Relaxed point defects in GdTaO4 (C2/c)

Each is one defect in a periodic cell, named by the atoms that it adds and removes. Nearby atoms may have rearranged, and its site needn't be the most stable one. Unless it was free, the lattice is the bulk crystal's, which may come from another functional.

One O vacancy (Gd12O47Ta12), relaxed in r2SCAN:
71
Lattice="-6.5802 0 7.7603 3.9996 -5.5446 7.7509 1.4189 0 23.2621" pbc="T T T"
O -2.416 -0.353 5.024
O -0.842 -2.318 6.437
Gd 1.3 -1.472 6.792
Ta -2.223 -1.122 6.791
O 1.039 -3.239 8.39
O -2.046 -0.353 8.565
O -5.71 -0.364 8.901
O -4.134 -2.314 10.321
Gd -1.996 -1.461 10.671
Ta -5.518 -1.12 10.678
O 3.235 -5.204 10.839
O 0.144 -2.316 11.024
O -2.265 -3.245 12.259
O -5.328 -0.354 12.451
Ta 3.415 -4.429 12.607
Gd -0.12 -4.082 12.621
O -1.919 -0.31 12.748
O 2.026 -3.242 12.961
O -0.371 -2.303 14.236
O 3.604 -5.201 14.378
Gd 1.761 -1.465 14.55
Ta -1.772 -1.106 14.535
O -0.066 -5.2 14.713
O -3.138 -2.287 14.962
O 1.512 -3.238 16.144
Ta 0.128 -4.432 16.482
Gd -3.402 -4.089 16.493
O -5.212 -0.357 16.65
O -1.259 -3.24 16.842
O -3.67 -2.329 18.102
O 0.307 -5.2 18.255
Gd -1.529 -1.479 18.413
Ta -5.054 -1.129 18.428
O 3.723 -5.205 18.575
O 0.621 -2.315 18.767
O -1.779 -3.235 20.015
O -4.844 -0.354 20.191
Ta 3.869 -4.439 20.362
Gd 0.369 -4.083 20.353
O -1.455 -0.362 20.522
O 2.509 -3.215 20.705
O 0.102 -2.323 21.974
O 4.05 -5.194 22.148
Gd 2.245 -1.468 22.301
Ta -1.285 -1.12 22.304
O 0.451 -5.214 22.442
O -2.67 -2.314 22.649
O 2.011 -3.304 23.876
O -1.104 -0.356 24.079
Ta 0.593 -4.448 24.217
Gd -2.926 -4.089 24.245
O -4.735 -0.348 24.404
O -0.795 -3.246 24.604
O -3.192 -2.316 25.837
O 0.865 -5.224 25.968
Gd -1.048 -1.472 26.186
Ta -4.574 -1.121 26.179
O 4.164 -5.209 26.314
O 1.099 -2.32 26.521
O -1.311 -3.251 27.77
O -4.405 -0.354 27.954
Ta 4.355 -4.45 28.101
Gd 0.837 -4.094 28.104
O 2.983 -3.244 28.465
O 4.542 -5.196 29.885
O 0.898 -5.196 30.213
O -2.191 -2.312 30.403
Ta 1.078 -4.441 31.996
Gd -2.426 -4.087 31.985
O -0.3 -3.234 32.339
O 1.255 -5.199 33.776
